Relaxed point defects in Mg2LiGaTe4 (Pmn21)

Each is one defect in a periodic cell, named by the atoms that it adds and removes. Nearby atoms may have rearranged, and its site needn't be the most stable one. Unless it was free, the lattice is the bulk crystal's, which may come from another functional.

One Te vacancy (Ga6Li6Mg12Te23, charge +2), relaxed in r2SCAN+rVV10:
47
Lattice="0 7.6741 -7.3001 9.0266 0 -7.3001 -9.0266 -7.6741 -7.3001" pbc="T T T"
Te -0.072 -1.13 -19.197
Ga -0.635 1.023 -17.971
Te 0.032 -6.395 -15.605
Te -4.32 1.049 -15.579
Te 4.522 1.127 -15.556
Te -0.01 1.324 -15.529
Te -2.309 -2.562 -15.431
Te 2.292 -2.472 -15.384
Te 6.691 5.159 -15.386
Mg -2.282 -5.226 -14.686
Ga -4.511 -1.4 -14.632
Li -0.048 -1.254 -14.584
Mg 2.352 2.502 -14.581
Mg -2.284 2.578 -14.496
Te 4.58 -1.387 -11.998
Te -4.55 -1.314 -12.005
Te -2.198 -5.065 -11.869
Te -0.058 -1.093 -11.851
Te 4.514 6.344 -11.905
Te 6.822 2.447 -11.827
Te 2.233 2.455 -11.803
Te -2.129 2.59 -11.739
Li -4.481 -6.45 -11.045
Li 4.548 1.17 -10.972
Mg -6.835 -2.377 -10.869
Mg -2.278 -2.443 -10.871
Li -4.226 1.12 -10.945
Ga 0.021 1.377 -10.911
Mg 2.243 5.103 -10.909
Mg 6.748 5.057 -10.919
Mg 2.273 -1.8 -10.678
Mg -6.582 -5.162 -8.617
Te 0.053 1.339 -8.288
Te 4.491 1.077 -8.199
Te -2.324 -2.49 -8.12
Te 2.319 -2.517 -8.066
Te 2.316 5.132 -8.113
Li -0.003 6.423 -7.374
Ga -4.51 -1.322 -7.321
Li -0.014 -1.195 -7.304
Mg -2.264 2.49 -7.313
Ga 4.523 -1.355 -7.212
Mg 2.335 2.504 -7.211
Te 0.048 -1.162 -4.573
Te 2.139 2.561 -4.349
Ga -0.079 1.254 -3.621
Mg -2.168 -2.455 -3.547

One Mg vacancy (Ga6Li6Mg11Te24, charge -2), relaxed in r2SCAN+rVV10:
47
Lattice="0 7.6741 -7.3001 9.0266 0 -7.3001 -9.0266 -7.6741 -7.3001" pbc="T T T"
Te 0.024 -1.152 -19.124
Ga 0.051 1.354 -18.216
Te 0.182 -6.141 -15.581
Te 4.513 1.166 -15.551
Te -0.025 1.295 -15.575
Te 6.742 5.219 -15.45
Te -2.323 -2.531 -15.428
Te -4.695 1.213 -15.367
Li 0.138 -1.326 -14.688
Mg -2.383 2.468 -14.66
Mg -2.18 -5.206 -14.575
Ga -4.465 -1.224 -14.616
Mg 2.266 2.516 -14.621
Te 2.067 -5.188 -12.014
Te -4.509 -1.366 -11.96
Te 4.508 -1.33 -11.997
Te 4.52 6.341 -11.954
Te 0.013 -1.166 -11.865
Te -2.221 -5.233 -11.759
Te -2.211 2.482 -11.82
Te 2.163 2.504 -11.812
Te 6.814 2.499 -11.814
Li -4.678 1.249 -11.064
Mg 2.246 -2.648 -11.01
Li 4.493 1.204 -10.967
Ga -0.032 1.303 -10.968
Mg -2.237 -2.561 -10.945
Mg 6.822 5.148 -10.913
Mg 2.216 5.161 -10.923
Li -4.566 -6.447 -10.804
Mg -6.779 -2.544 -10.83
Te 0.004 1.355 -8.331
Te 2.351 -2.493 -8.181
Te 4.54 1.154 -8.195
Te -6.6 -2.721 -8.087
Te -2.302 -2.498 -8.145
Te 2.354 5.196 -8.147
Ga -4.572 -1.348 -7.369
Ga 4.53 -1.316 -7.289
Li 0.006 -1.208 -7.319
Mg -2.294 2.546 -7.303
Mg 2.298 2.558 -7.282
Li 0.063 6.646 -7.328
Te -0.008 -1.123 -4.545
Te 2.146 2.492 -4.521
Mg -2.244 -2.531 -3.667
Ga -0.036 1.344 -3.526

One Mg vacancy (Ga6Li6Mg11Te24, charge -1, atomic moments summing to 0.6 μB), relaxed in r2SCAN+rVV10:
47
Lattice="0 7.6741 -7.3001 9.0266 0 -7.3001 -9.0266 -7.6741 -7.3001" pbc="T T T"
Te 0.029 -1.157 -19.119
Ga 0.064 1.35 -18.235
Te 0.212 -6.03 -15.598
Te -0.003 1.253 -15.592
Te 4.496 1.115 -15.544
Te -2.369 -2.495 -15.428
Te -4.608 1.221 -15.449
Te 6.742 5.216 -15.43
Mg -2.211 -5.204 -14.573
Li 0.075 -1.351 -14.639
Ga -4.549 -1.244 -14.57
Mg -2.307 2.496 -14.601
Mg 2.267 2.5 -14.598
Te 2.072 -5.184 -12.065
Te 4.515 -1.346 -11.977
Te 4.515 6.339 -11.961
Te -4.516 -1.334 -11.938
Te 0.024 -1.172 -11.859
Te -2.212 -5.228 -11.764
Te -2.207 2.48 -11.791
Te 2.162 2.504 -11.796
Te 6.805 2.499 -11.812
Mg 2.254 -2.656 -10.99
Mg -2.224 -2.556 -10.955
Li 4.489 1.202 -10.974
Li -4.662 1.277 -11.044
Ga -0.021 1.296 -10.952
Li -4.579 -6.443 -10.903
Mg -6.777 -2.58 -10.884
Mg 6.81 5.149 -10.925
Mg 2.217 5.165 -10.926
Te -0.006 1.343 -8.323
Te -2.276 -2.507 -8.151
Te 2.348 -2.516 -8.174
Te 4.537 1.147 -8.209
Te -6.6 -2.723 -8.096
Te 2.296 5.228 -8.137
Ga -4.516 -1.382 -7.322
Ga 4.522 -1.323 -7.295
Li 0.028 -1.205 -7.303
Mg -2.306 2.53 -7.304
Mg 2.289 2.556 -7.314
Li 0.026 6.695 -7.317
Te 2.146 2.481 -4.552
Te -0.01 -1.116 -4.529
Mg -2.231 -2.531 -3.639
Ga -0.042 1.351 -3.548

One Ga vacancy (Ga5Li6Mg12Te24, charge -3), relaxed in r2SCAN+rVV10:
47
Lattice="0 7.6741 -7.3001 9.0266 0 -7.3001 -9.0266 -7.6741 -7.3001" pbc="T T T"
Te 0.015 -1.093 -19.119
Te -0.008 1.377 -15.713
Te 0.01 -6.279 -15.59
Te -2.327 -2.494 -15.481
Te 2.336 -2.485 -15.501
Te -4.49 1.173 -15.525
Te 4.494 1.179 -15.498
Te 6.707 5.196 -15.461
Ga -4.465 -1.272 -14.583
Li 0.009 -1.061 -14.627
Mg -2.158 2.454 -14.583
Mg 2.136 2.454 -14.584
Mg -2.31 -5.095 -14.442
Te -4.523 -1.279 -11.961
Te 4.513 -1.283 -11.99
Te 4.547 6.295 -11.958
Te -2.169 -5.234 -11.788
Te 2.116 -5.211 -11.791
Te -0.002 -1.182 -11.808
Te -2.198 2.498 -11.762
Te 2.179 2.5 -11.768
Te 6.83 2.458 -11.799
Li -4.414 -6.43 -11.01
Mg -2.303 -2.675 -11.029
Mg 2.275 -2.668 -11.024
Mg -6.891 -2.503 -11.045
Li 4.499 1.227 -10.961
Li -4.632 1.316 -11.015
Ga -0.016 1.286 -10.95
Mg 6.955 5.161 -11.007
Mg 2.244 5.154 -10.929
Te 0.009 1.347 -8.297
Te -2.347 -2.522 -8.173
Te 2.351 -2.525 -8.166
Te 4.531 1.138 -8.22
Te 2.353 5.198 -8.145
Ga -4.515 -1.319 -7.341
Ga 4.495 -1.329 -7.281
Li -0.005 -1.247 -7.35
Mg -2.296 2.533 -7.291
Mg 2.313 2.539 -7.273
Li 0.018 6.476 -7.18
Mg -6.669 -5.092 -7.147
Te 0.004 -1.146 -4.549
Te 2.225 2.445 -4.487
Mg -2.26 -2.518 -3.659
Ga 0.014 1.341 -3.593

One Ga vacancy (Ga5Li6Mg12Te24, charge -2, atomic moments summing to 0.6 μB), relaxed in r2SCAN+rVV10:
47
Lattice="0 7.6741 -7.3001 9.0266 0 -7.3001 -9.0266 -7.6741 -7.3001" pbc="T T T"
Te -0.026 -1.031 -19.188
Te -0.025 1.442 -15.831
Te 0.034 -6.283 -15.61
Te 2.321 -2.483 -15.46
Te -4.479 1.158 -15.5
Te 4.49 1.169 -15.493
Te 6.708 5.187 -15.456
Te -2.31 -2.507 -15.438
Li 0.003 -1.034 -14.672
Ga -4.47 -1.293 -14.572
Mg -2.163 2.463 -14.574
Mg 2.137 2.464 -14.604
Mg -2.265 -5.146 -14.463
Te 4.508 -1.318 -11.978
Te 4.511 6.306 -11.959
Te -4.478 -1.347 -11.947
Te 0.015 -1.186 -11.855
Te -2.2 -5.299 -11.758
Te 2.144 -5.274 -11.786
Te -2.172 2.489 -11.767
Te 2.172 2.486 -11.787
Te 6.83 2.516 -11.789
Li -4.507 -6.45 -10.98
Mg -2.217 -2.687 -10.982
Mg 2.261 -2.696 -11.011
Mg -6.884 -2.407 -10.979
Li 4.504 1.219 -10.961
Li -4.571 1.272 -11.006
Mg 6.896 5.214 -10.959
Ga -0.004 1.273 -10.937
Mg 2.221 5.139 -10.929
Te 0.008 1.336 -8.294
Te -2.342 -2.521 -8.158
Te 2.345 -2.518 -8.174
Te 4.539 1.141 -8.202
Te 2.353 5.194 -8.14
Ga -4.513 -1.315 -7.321
Ga 4.5 -1.334 -7.288
Li 0 -1.246 -7.342
Mg -2.298 2.527 -7.285
Mg 2.308 2.537 -7.274
Li 0.014 6.496 -7.272
Mg -6.672 -5.124 -7.162
Te 0.004 -1.118 -4.552
Te 2.186 2.549 -4.483
Mg -2.241 -2.52 -3.655
Ga 0.005 1.367 -3.618

One interstitial Te atom (Ga6Li6Mg12Te25, charge -2), relaxed in r2SCAN+rVV10:
49
Lattice="0 7.6741 -7.3001 9.0266 0 -7.3001 -9.0266 -7.6741 -7.3001" pbc="T T T"
Te -0.179 -1.178 -19.162
Ga -0.417 1.246 -18.085
Te -4.523 0.998 -15.676
Te 0.067 -6.307 -15.624
Te 6.704 5.136 -15.638
Te 2.337 -2.444 -15.487
Te -0.197 1.279 -15.462
Te -2.354 -2.623 -15.441
Mg 2.26 2.431 -14.716
Ga -4.534 -1.374 -14.636
Li -0.015 -1.288 -14.567
Mg -2.24 -5.253 -14.494
Mg -2.456 2.536 -14.368
Te -4.509 -1.271 -12.011
Te 6.957 2.557 -12.005
Te 4.455 6.247 -12.04
Te 4.564 -0.69 -11.905
Te 2.373 2.549 -11.895
Te 0.225 -1.339 -11.814
Te 1.689 -5.382 -11.693
Te -2.509 -5.146 -11.732
Te -1.727 2.284 -11.608
Mg 2.606 -2.69 -11.181
Li -4.691 -6.586 -11.068
Li -4.557 1.365 -11.137
Mg -6.852 -2.387 -10.953
Mg 2.136 5.123 -10.953
Mg -2.192 -2.455 -10.945
Ga 0.4 1.127 -10.884
Mg 6.722 5.077 -10.931
Li 4.691 1.702 -10.837
Te -4.505 1.14 -8.371
Te 2.383 -2.599 -8.331
Te -2.3 -2.478 -8.169
Te 4.562 1.075 -8.167
Te 0.19 1.18 -8.236
Te 2.293 5.094 -8.148
Mg -2.204 2.453 -7.547
Ga 4.524 -1.466 -7.374
Li -0.054 6.459 -7.355
Li 0.09 -1.361 -7.3
Mg -6.605 -5.126 -7.152
Ga -4.482 -1.281 -7.195
Mg 2.362 2.474 -7.196
Te -4.529 -4.098 -5.455
Te -0.085 -1.181 -4.537
Te 2.164 2.565 -4.432
Mg -2.512 -2.633 -3.903
Ga -0.022 1.309 -3.662

One interstitial Te atom (Ga6Li6Mg12Te25, charge -1, atomic moments summing to 0.6 μB), relaxed in r2SCAN+rVV10:
49
Lattice="0 7.6741 -7.3001 9.0266 0 -7.3001 -9.0266 -7.6741 -7.3001" pbc="T T T"
Te -0.175 -1.259 -19.176
Ga -0.38 1.153 -18.132
Te 4.526 1.263 -15.753
Te 0.07 -6.284 -15.622
Te 6.711 5.176 -15.599
Te 2.326 -2.394 -15.508
Te -4.529 1.083 -15.527
Te -0.198 1.314 -15.512
Te -2.358 -2.598 -15.441
Mg 2.233 2.442 -14.719
Ga -4.53 -1.36 -14.61
Li -0.038 -1.243 -14.594
Mg -2.247 -5.236 -14.509
Mg -2.422 2.62 -14.382
Te 4.52 -0.78 -12.079
Te -4.512 -1.315 -11.99
Te 6.939 2.458 -11.993
Te 4.463 6.225 -11.994
Te 2.373 2.429 -11.894
Te 0.151 -1.364 -11.845
Te 1.732 -5.422 -11.721
Te -2.468 -5.224 -11.74
Te -1.727 2.314 -11.652
Li -4.528 1.33 -11.189
Mg 2.444 -2.719 -11.08
Mg -6.851 -2.457 -10.978
Mg -2.219 -2.544 -10.964
Mg 2.167 5.038 -10.955
Li -4.667 -6.605 -10.947
Ga 0.353 1.075 -10.896
Mg 6.715 5.001 -10.93
Li 4.695 1.615 -10.777
Te 2.369 -2.568 -8.267
Te 0.174 1.203 -8.264
Te -2.314 -2.433 -8.189
Te 2.307 5.117 -8.153
Te 4.553 1.073 -8.144
Mg -2.183 2.491 -7.532
Ga -4.495 -1.148 -7.416
Li -0.022 6.486 -7.356
Ga 4.528 -1.445 -7.323
Li 0.07 -1.319 -7.295
Mg -6.654 -5.039 -7.158
Mg 2.355 2.492 -7.21
Te -4.521 -3.9 -5.302
Te -0.025 -1.194 -4.54
Te 2.198 2.513 -4.442
Mg -2.387 -2.585 -3.831
Ga 0.014 1.291 -3.651

One interstitial Ga atom (Ga7Li6Mg12Te24, charge +3), relaxed in r2SCAN+rVV10:
49
Lattice="0 7.6741 -7.3001 9.0266 0 -7.3001 -9.0266 -7.6741 -7.3001" pbc="T T T"
Te -0.049 -1.2 -19.278
Ga -0.032 1.162 -18.23
Li 4.514 3.56 -17.052
Te 0.027 1.245 -15.647
Te 6.617 4.998 -15.578
Te -2.309 -2.591 -15.493
Te 2.266 -2.502 -15.438
Te -4.51 1.085 -15.127
Ga -4.521 -1.582 -14.66
Li -0.063 -1.259 -14.667
Mg -2.151 2.564 -14.684
Mg -2.257 -5.247 -14.638
Mg 2.318 2.367 -14.577
Ga -4.539 1.174 -12.412
Te -4.546 -1.413 -11.966
Te 4.461 -1.316 -11.991
Te 4.505 6.188 -12.01
Te 2.204 -5.217 -11.88
Te -0.129 -1.163 -11.945
Te -2.074 -5.159 -11.821
Te 6.792 2.407 -11.81
Te -2.276 2.487 -11.825
Te 2.041 2.45 -11.817
Li -4.479 -6.502 -11.678
Mg 2.127 -2.415 -11.044
Mg 2.201 5.089 -10.958
Mg 6.793 5.05 -10.987
Mg -6.94 -2.539 -10.897
Ga -0.037 1.206 -10.872
Li 4.411 1.242 -10.911
Mg -2.205 -2.566 -10.824
Te -4.545 1.035 -8.394
Te 8.978 1.168 -8.399
Te 2.399 -2.671 -8.276
Te -0.041 1.241 -8.294
Te 4.49 1.071 -8.155
Te 2.289 5.081 -8.178
Te -2.335 -2.485 -8.09
Mg -6.919 -5.148 -7.454
Li 0.093 -1.327 -7.429
Li -0.069 6.31 -7.433
Ga -4.562 -1.362 -7.313
Ga 4.515 -1.404 -7.323
Mg -2.359 2.349 -7.268
Mg 2.24 2.444 -7.27
Te 0.076 -1.159 -4.691
Te 2.171 2.508 -4.473
Mg -2.185 -2.342 -3.755
Ga -0.023 1.277 -3.716

Te in place of one Li atom (Ga6Li5Mg12Te25, charge +3), relaxed in r2SCAN+rVV10:
48
Lattice="0 7.6741 -7.3001 9.0266 0 -7.3001 -9.0266 -7.6741 -7.3001" pbc="T T T"
Te -0.007 -1.144 -18.387
Ga 0.002 1.519 -18.176
Te 0.007 -6.397 -15.624
Te -4.534 1.109 -15.579
Te -2.634 -2.67 -15.49
Te 4.576 1.188 -15.517
Te 0.026 1.771 -15.505
Te 6.753 5.216 -15.322
Te 0.001 -1.207 -15.192
Mg -2.266 -5.332 -14.549
Ga -4.716 -1.258 -14.532
Mg -2.494 2.566 -14.449
Mg 2.529 2.673 -14.445
Te 0.023 -1.084 -12.124
Te -4.52 -1.243 -11.954
Te 4.432 6.333 -12.008
Te 4.61 -1.325 -11.917
Te -2.218 -5.219 -11.779
Te 2.202 -5.199 -11.818
Te 6.86 2.425 -11.844
Te -2.222 2.572 -11.728
Te 2.255 2.55 -11.719
Mg -2.243 -2.524 -11.121
Mg 2.288 -2.525 -11.08
Li -4.57 -6.507 -11.026
Mg -6.657 -2.657 -11.011
Ga 0.012 1.454 -11.034
Mg 6.61 5.027 -11.05
Li 4.546 1.215 -10.948
Li -4.504 1.256 -10.927
Mg 2.171 5.21 -10.871
Te -0.001 1.169 -8.439
Te -2.365 -2.59 -8.301
Te 2.332 -2.496 -8.286
Te -6.378 -2.558 -8.17
Te 4.508 1.132 -8.224
Te 2.205 5.148 -8.065
Li -0.005 -1.337 -7.362
Mg -6.778 -5.259 -7.287
Ga 4.488 -1.323 -7.332
Mg 2.233 2.43 -7.337
Mg -2.168 2.521 -7.337
Ga -4.264 -1.166 -7.182
Li -0.022 6.48 -7.061
Te -0.003 -1.159 -4.626
Te 2.162 2.431 -4.538
Ga -0.007 1.264 -3.66
Mg -2.14 -2.466 -3.498

Te in place of one Li atom (Ga6Li5Mg12Te25, charge -1), loosely relaxed in r2SCAN+rVV10:
48
Lattice="0 7.6741 -7.3001 9.0266 0 -7.3001 -9.0266 -7.6741 -7.3001" pbc="T T T"
Te 0.109 -0.961 -19.235
Ga 0.077 1.475 -18.181
Te -3.603 -2.955 -15.734
Te 0.096 1.261 -15.596
Te -4.463 1.185 -15.498
Te 4.585 1.186 -15.465
Te 6.599 5.076 -15.501
Te -0.854 -2.555 -15.426
Te 2.39 -2.422 -15.41
Mg -1.952 -5.082 -14.589
Mg -2.143 2.506 -14.595
Mg 2.301 2.539 -14.552
Ga -4.917 -1.151 -14.442
Te 0.062 -1.008 -11.972
Te 4.66 6.257 -11.952
Te 4.59 -1.25 -11.937
Te -4.527 -1.24 -11.875
Te -2.129 -5.089 -11.791
Te 2.247 -5.046 -11.814
Te -2.109 2.535 -11.799
Te 2.261 2.567 -11.736
Te 6.961 2.561 -11.733
Li -4.438 -6.503 -11.007
Mg -2.126 -2.406 -11.003
Mg 2.232 -2.392 -10.955
Mg -6.818 -2.466 -10.881
Li -4.485 1.342 -10.928
Li 4.597 1.3 -10.862
Ga 0.075 1.351 -10.899
Mg 2.308 5.217 -10.861
Mg 7.099 5.22 -10.804
Te -8.85 -6.529 -8.329
Te 0.101 1.35 -8.267
Te -2.298 -2.504 -8.189
Te 2.295 -2.498 -8.154
Te 4.677 1.106 -8.086
Te 1.967 5.222 -8.055
Mg -6.705 -5.077 -7.315
Ga 4.481 -1.352 -7.268
Ga -4.437 -1.279 -7.265
Li 0.003 -1.209 -7.346
Mg 2.414 2.551 -7.269
Li -0.317 6.43 -7.271
Mg -2.192 2.498 -7.215
Te 0.082 -1.126 -4.599
Te 2.275 2.546 -4.465
Mg -2.162 -2.491 -3.669
Ga 0.097 1.323 -3.636

Te in place of one Mg atom (Ga6Li6Mg11Te25, charge +1, atomic moments summing to 0.6 μB), loosely relaxed in r2SCAN+rVV10:
48
Lattice="0 7.6741 -7.3001 9.0266 0 -7.3001 -9.0266 -7.6741 -7.3001" pbc="T T T"
Te -0.052 -1.155 -19.191
Te 2.143 2.471 -18.829
Ga -0.127 1.248 -18.185
Te -4.309 0.948 -15.68
Te 0.056 -6.346 -15.648
Te 0.015 1.302 -15.571
Te -2.325 -2.567 -15.471
Te 2.246 -2.209 -15.535
Te 4.55 1.206 -15.526
Te 6.71 5.217 -15.464
Mg -2.257 -5.206 -14.594
Ga -4.525 -1.476 -14.605
Mg -2.257 2.52 -14.566
Mg 2.303 2.535 -14.575
Li -0.16 -1.2 -14.533
Te 4.49 -1.354 -11.984
Te -4.531 -1.335 -11.999
Te 4.505 6.316 -11.971
Te -2.206 -5.168 -11.802
Te -0.029 -1.143 -11.833
Te -2.196 2.503 -11.796
Te 2.184 2.471 -11.799
Te 6.812 2.461 -11.812
Li -4.556 -6.462 -11.132
Mg -6.834 -2.535 -11.05
Li -4.452 1.181 -10.964
Li 4.493 1.19 -10.968
Mg 2.211 5.129 -10.969
Mg 6.767 5.102 -10.962
Mg -2.258 -2.518 -10.933
Mg 2.208 -2.437 -10.874
Ga -0.01 1.333 -10.941
Te -0.008 1.317 -8.325
Te -2.391 -2.519 -8.153
Te 4.528 1.123 -8.217
Te 2.298 5.135 -8.172
Te 2.313 -2.485 -8.108
Ga 4.518 -1.327 -7.289
Ga -4.496 -1.228 -7.292
Li -0.045 -1.222 -7.342
Mg 2.284 2.484 -7.305
Mg -2.241 2.577 -7.299
Li 0.024 6.464 -7.339
Te -6.221 -4.865 -7.059
Te -0.009 -1.153 -4.582
Te 2.159 2.488 -4.514
Mg -2.238 -2.513 -3.651
Ga -0.026 1.306 -3.676

Te in place of one Ga atom (Ga5Li6Mg12Te25, charge +3), relaxed in r2SCAN+rVV10:
48
Lattice="0 7.6741 -7.3001 9.0266 0 -7.3001 -9.0266 -7.6741 -7.3001" pbc="T T T"
Te -0.23 -1.276 -19.298
Te 0.077 1.325 -18.317
Te 2.255 -2.417 -15.715
Te -4.454 1.111 -15.601
Te 0.126 -6.296 -15.506
Te 4.554 1.134 -15.475
Te -0.034 1.296 -15.524
Te -2.335 -2.518 -15.375
Te 6.641 5.096 -15.306
Mg -2.26 -5.208 -14.721
Li 0.009 -1.329 -14.666
Ga -4.537 -1.319 -14.62
Mg -2.384 2.573 -14.568
Mg 2.365 2.514 -14.54
Te 4.376 -1.92 -12.178
Te 2.955 -4.382 -11.997
Te -4.594 -1.184 -12.004
Te -0.089 -1.069 -11.962
Te 4.436 6.332 -11.851
Te -2.282 -5.109 -11.83
Te 2.274 2.398 -11.766
Te -2.017 2.57 -11.819
Te 6.834 2.374 -11.71
Mg -6.834 -2.537 -11.178
Li -4.622 -6.485 -10.99
Mg -2.306 -2.35 -10.956
Li 4.519 1.153 -10.856
Li -4.276 1.34 -10.938
Ga 0.052 1.339 -10.915
Mg 2.17 5.066 -10.894
Mg 6.586 4.992 -10.824
Mg 1.975 -2.121 -10.598
Te 0.02 1.276 -8.316
Te -2.301 -2.495 -8.201
Te 4.53 1.039 -8.152
Te 2.328 5.127 -8.105
Te 2.247 -2.49 -7.936
Ga -4.563 -1.386 -7.581
Li -0.013 6.448 -7.576
Mg -6.567 -4.996 -7.489
Mg 2.294 2.461 -7.314
Li -0.075 -1.181 -7.156
Mg -2.216 2.44 -7.197
Ga 4.491 -1.373 -7.145
Te 2.147 2.476 -4.54
Te -0.059 -1.153 -4.425
Mg -2.197 -2.57 -3.456
Ga 0.036 1.305 -3.538

Te in place of one Ga atom (Ga5Li6Mg12Te25, charge +2, atomic moments summing to 0.6 μB), loosely relaxed in r2SCAN+rVV10:
48
Lattice="0 7.6741 -7.3001 9.0266 0 -7.3001 -9.0266 -7.6741 -7.3001" pbc="T T T"
Te -0.082 -1.412 -19.327
Te 0.033 1.291 -18.283
Te 0.07 -6.327 -15.567
Te 2.304 -2.435 -15.566
Te 4.542 1.143 -15.494
Te -4.47 1.166 -15.532
Te -2.316 -2.463 -15.448
Te 0.007 1.356 -15.43
Te 6.65 5.143 -15.375
Mg -2.275 -5.151 -14.752
Ga -4.519 -1.3 -14.626
Li 0.016 -1.291 -14.644
Mg -2.365 2.611 -14.512
Mg 2.409 2.588 -14.538
Te 4.451 -1.616 -12.043
Te -4.565 -1.259 -12.002
Te -2.349 -5.075 -11.875
Te -0.05 -1.073 -11.917
Te 4.498 6.354 -11.914
Te 2.455 -4.824 -11.823
Te 2.238 2.444 -11.774
Te 6.829 2.361 -11.767
Te -2.131 2.528 -11.751
Mg -6.758 -2.613 -11.03
Li 4.497 1.047 -11.008
Li -4.597 -6.488 -10.94
Mg -2.272 -2.362 -10.919
Li -4.426 1.258 -10.934
Ga 0.017 1.352 -10.913
Mg 6.661 4.994 -10.913
Mg 2.234 5.102 -10.929
Mg 2.091 -2.247 -10.733
Te 0.036 1.317 -8.308
Te -2.302 -2.461 -8.155
Te 4.537 1.101 -8.242
Te 2.348 5.164 -8.149
Te 2.28 -2.439 -8.017
Li -0.003 6.434 -7.541
Mg -6.666 -5.058 -7.377
Ga -4.532 -1.332 -7.381
Mg -2.235 2.483 -7.254
Mg 2.325 2.502 -7.332
Ga 4.511 -1.307 -7.218
Li -0.043 -1.166 -7.207
Te -0.012 -1.19 -4.477
Te 2.177 2.433 -4.546
Ga 0.026 1.269 -3.604
Mg -2.222 -2.531 -3.535

Li in place of one Te atom (Ga6Li7Mg12Te23, charge +1), relaxed in r2SCAN+rVV10:
48
Lattice="0 7.6741 -7.3001 9.0266 0 -7.3001 -9.0266 -7.6741 -7.3001" pbc="T T T"
Te -0.051 -0.954 -19.153
Ga 0.647 1.744 -18.468
Te -0.002 1.422 -15.721
Te -0.155 -6.396 -15.633
Te 4.394 1.162 -15.601
Te -2.389 -2.444 -15.464
Te 2.136 -2.424 -15.442
Te 6.592 5.216 -15.4
Te -4.558 1.242 -15.181
Ga -4.569 -1.35 -14.579
Li -0.147 -1.04 -14.613
Mg -2.162 2.62 -14.616
Mg -2.366 -5.076 -14.535
Mg 2.167 2.528 -14.55
Li -5.308 1.454 -12.166
Te 4.356 -1.453 -12.005
Te -4.632 -1.285 -11.926
Te 4.42 6.385 -11.9
Te -2.046 -5.24 -11.818
Te -0.197 -1.09 -11.82
Te -2.247 2.526 -11.784
Te 2.203 2.512 -11.76
Te 6.709 2.547 -11.793
Mg -2.39 -2.711 -11.033
Mg -7.01 -2.423 -10.972
Mg 6.797 5.26 -10.983
Li 4.454 1.118 -10.925
Ga 0.006 1.419 -10.925
Mg 2.138 5.18 -10.906
Li -4.327 -6.44 -10.806
Mg 2.04 -2.366 -10.838
Li -2.793 0.233 -10.182
Mg -6.81 -5.112 -8.669
Te -0.088 1.418 -8.285
Te -2.46 -2.408 -8.227
Te 4.434 1.188 -8.17
Te 2.257 -2.478 -8.1
Te 2.247 5.21 -8.104
Li -0.097 -1.168 -7.358
Ga -4.668 -1.3 -7.344
Mg -2.435 2.562 -7.27
Ga 4.432 -1.256 -7.223
Mg 2.242 2.567 -7.214
Li -0.085 6.436 -7.225
Te -0.124 -1.175 -4.597
Te 2.101 2.472 -4.336
Mg -2.347 -2.5 -3.572
Ga -0.213 1.266 -3.645

Li in place of one Te atom (Ga6Li7Mg12Te23, charge +3), relaxed in r2SCAN+rVV10:
48
Lattice="0 7.6741 -7.3001 9.0266 0 -7.3001 -9.0266 -7.6741 -7.3001" pbc="T T T"
Te -0.097 -1.173 -19.225
Ga -0.707 0.976 -18.023
Li 4.405 3.855 -17.246
Te -4.42 0.979 -15.661
Te 4.441 1.089 -15.469
Te -0.168 1.268 -15.546
Te 6.57 5.048 -15.546
Te -2.394 -2.606 -15.398
Te 2.139 -2.494 -15.361
Mg -2.391 -5.312 -14.862
Ga -4.584 -1.415 -14.593
Mg 2.176 2.415 -14.607
Mg -2.45 2.532 -14.543
Li -0.168 -1.282 -14.449
Te -2.258 -5.169 -12.014
Te -4.61 -1.21 -11.982
Te 4.363 -1.542 -11.93
Te 4.498 6.272 -11.939
Te 2.144 2.376 -11.809
Te 6.873 2.457 -11.807
Te -2.318 2.73 -11.767
Te -0.151 -1.068 -11.706
Li -4.53 -6.504 -11.106
Li 4.645 1.109 -11.139
Mg -2.42 -2.61 -10.97
Ga -0.185 1.466 -10.985
Mg 2.237 5.058 -10.896
Mg 6.752 5.066 -10.877
Mg -6.849 -2.346 -10.841
Li -3.166 0.497 -10.45
Mg 2.232 -0.642 -10.28
Mg -6.677 -5.196 -8.522
Te 8.976 1.162 -8.37
Te 2.329 -2.65 -8.283
Te 4.298 0.935 -8.316
Te -0.012 1.281 -8.341
Te -2.488 -2.534 -8.174
Te 2.261 5.087 -8.114
Li -0.082 -1.344 -7.478
Li -0.107 6.311 -7.404
Ga -4.658 -1.406 -7.267
Ga 4.436 -1.479 -7.219
Mg -2.308 2.424 -7.25
Mg 2.247 2.489 -7.186
Te 0.152 -1.143 -4.737
Te 2.173 2.595 -4.352
Mg -2.12 -2.221 -3.719
Ga -0.002 1.242 -3.679

Li in place of one Te atom (Ga6Li7Mg12Te23, charge -1), relaxed in r2SCAN+rVV10:
48
Lattice="0 7.6741 -7.3001 9.0266 0 -7.3001 -9.0266 -7.6741 -7.3001" pbc="T T T"
Te -0.014 -1.406 -19.373
Ga 0.049 0.734 -17.651
Te 0.072 -6.307 -15.582
Te 2.278 -2.481 -15.478
Te 6.649 5.146 -15.458
Te -2.245 -2.437 -15.435
Te 4.175 1.209 -15.443
Te -4.267 1.265 -15.397
Ga -4.441 -1.228 -14.596
Li 0.033 -1.028 -14.63
Mg -1.664 2.49 -14.613
Mg 1.59 2.479 -14.598
Mg -2.185 -5.1 -14.43
Te -4.59 -1.276 -11.961
Te 4.57 -1.318 -12.012
Te 4.549 6.309 -11.941
Te 0.005 -1.154 -11.811
Te 6.801 2.373 -11.788
Te -2.184 2.454 -11.812
Te 2.148 2.451 -11.796
Te -2.088 -5.21 -11.656
Te 2.089 -5.172 -11.703
Mg -6.841 -2.632 -11.001
Mg -2.348 -2.516 -10.995
Mg 2.343 -2.513 -10.966
Mg 6.826 5.032 -10.97
Mg 2.265 5.101 -10.958
Li -4.428 -6.469 -10.87
Li 4.462 1.181 -10.899
Li -4.587 1.304 -10.918
Ga -0.027 1.328 -10.858
Li -0.011 -4.337 -9.907
Te -2.32 -2.504 -8.167
Te -0.076 1.411 -8.237
Te 2.43 5.203 -8.174
Te 2.279 -2.509 -8.132
Te 4.577 1.203 -8.133
Li 0.016 6.418 -7.483
Ga -4.544 -1.281 -7.364
Ga 4.488 -1.306 -7.282
Li -0.022 -1.171 -7.305
Mg -2.495 2.491 -7.291
Mg 2.29 2.551 -7.267
Mg -6.636 -5.123 -7.178
Te 0.014 -1.189 -4.517
Te 2.233 2.376 -4.48
Mg -2.237 -2.584 -3.647
Ga 0.004 1.287 -3.609
